Relaxed structures: Fm-3m Co(111) on Fm-3m Au(111)

4 cells of Co(111) on 3 of Au(111), with [1-10] along [1-21]; the film is strained by +1.7% and +1.7% in the plane and −1.8% along its normal. The learned potential PET-MAD placed the film on the substrate, for up to three pairs of terminations. DFT then relaxed up to 6 Å on each side of the interface, with the rest of the substrate held and the rest of the film rigid, and the same atoms of each slab alone.

The interface (Au15Co24), relaxed in r2SCAN+rVV10:
39
Lattice="0 5.0357 0 -4.361 -2.5178 0 0 0 35.84" pbc="T T F"
Au -4.359 -0.842 7.023
Au -2.906 1.676 7.023
Au -1.452 4.194 7.023
Au -2.907 -0.004 9.451
Au -1.454 2.514 9.451
Au 0 5.032 9.451
Au -2.907 -1.679 11.822
Au -1.454 0.839 11.822
Au 0 3.357 11.822
Au -4.332 -0.863 14.181
Au -1.447 -0.829 14.182
Au -2.919 1.656 14.182
Au -1.439 2.497 16.47
Au -2.893 -0.023 16.627
Au -4.348 2.494 16.619
Co -3.624 -1.3 18.879
Co -1.433 -0.031 18.879
Co -3.631 1.235 18.879
Co -1.444 2.482 18.981
Co -2.898 -0.035 20.844
Co -0.711 1.214 20.86
Co -2.908 2.482 20.86
Co -0.713 3.752 20.861
Co -4.35 -0.035 22.872
Co -2.171 1.223 22.872
Co -4.352 2.482 22.881
Co -2.171 3.742 22.872
Co -3.626 -1.296 24.871
Co -1.445 -0.037 24.871
Co -3.626 1.222 24.871
Co -1.445 2.481 24.871
Co -2.899 -0.037 26.856
Co -0.718 1.222 26.856
Co -2.899 2.481 26.856
Co -0.718 3.74 26.856
Co -4.352 -0.037 28.841
Co -2.172 1.222 28.841
Co -4.352 2.481 28.841
Co -2.172 3.74 28.841

The strained slab of Fm-3m Co(111) alone (Co24), relaxed in r2SCAN+rVV10:
24
Lattice="0 5.0357 0 -4.361 -2.5178 0 0 0 23.04" pbc="T T F"
Co -3.63 -1.304 6.576
Co -1.449 -0.045 6.576
Co -3.63 1.214 6.576
Co -1.449 2.473 6.576
Co -2.901 -0.042 8.494
Co -0.72 1.217 8.494
Co -2.901 2.476 8.494
Co -0.72 3.735 8.494
Co -4.352 -0.037 10.517
Co -2.171 1.222 10.517
Co -4.352 2.481 10.517
Co -2.171 3.74 10.517
Co -3.624 -1.294 12.512
Co -1.443 -0.035 12.512
Co -3.624 1.224 12.512
Co -1.443 2.483 12.512
Co -2.897 -0.035 14.497
Co -0.716 1.224 14.497
Co -2.897 2.483 14.497
Co -0.716 3.742 14.497
Co -4.351 -0.035 16.482
Co -2.17 1.224 16.482
Co -4.351 2.483 16.482
Co -2.17 3.742 16.482
